Relaxed point defects in Ca6CrRuN6 (R3)

Each is one defect in a periodic cell, named by the atoms that it adds and removes. Nearby atoms may have rearranged, and its site needn't be the most stable one. Unless it was free, the lattice is the bulk crystal's, which may come from another functional.

One interstitial He atom (Ca24Cr4HeN24Ru4, net moment 8 μB), relaxed in r2SCAN with the lattice free:
57
Lattice="0 0 9.2081 0 10.4783 3.0694 -9.0745 5.2392 -3.0694" pbc="T T T"
Cr -9.067 5.27 -1.954
N -7.385 4.959 -1.362
Ca -6.824 10.115 -0.054
Ca -2.296 2.235 -0.042
Ca -5.298 4.793 -0.047
Ca -7.546 7.054 -0.035
Cr -4.538 7.881 1.09
N -7.837 11.872 1.34
N -3.314 4.015 1.359
N -8.494 8.74 1.36
He -9.067 5.27 1.531
N -0.564 1.644 1.708
N -5.663 6.58 1.665
N -2.849 7.564 1.682
N -5.098 9.498 1.663
Ru -4.544 2.654 1.908
Ru -9.063 10.495 1.908
Ca -1.464 3.533 3.022
Ca -0.749 7.413 3.027
Ca -5.993 11.384 3.016
Ca -8.282 13.54 3.034
Ca -6.746 4.836 3.075
Ca -3.75 5.768 3.086
Ca -6.752 8.288 3.081
Ca -3.071 9.608 3.079
Cr -4.518 2.648 4.159
Cr -9.07 10.521 4.159
N -1.782 5.641 4.428
N -7.853 6.637 4.393
N -3.965 11.382 4.409
N -6.349 13.518 4.43
N -2.829 2.324 4.734
N -7.39 10.198 4.733
N -5.088 4.27 4.752
N -1.103 9.209 4.777
Ru -9.067 5.27 4.972
Ca -0.777 2.258 6.145
Ca -6.007 6.163 6.097
Ca -2.29 7.484 6.091
Ca -8.309 8.387 6.149
Ca -5.31 10.029 6.085
Ca -2.298 10.934 6.104
Ca -3.082 4.387 6.155
Ca -7.611 12.235 6.15
N -3.956 6.154 7.497
N -6.325 8.274 7.479
N -3.284 9.271 7.499
N -8.49 14.013 7.463
N -1.116 3.978 7.821
N -0.56 6.906 7.804
N -5.638 11.833 7.802
Ru -4.52 7.901 8.047
Ca -2.22 5.656 9.224
Ca -1.529 8.716 9.214
Ca -3.763 11.006 9.22
Ca -6.747 13.533 9.218
N -1.784 10.878 10.532
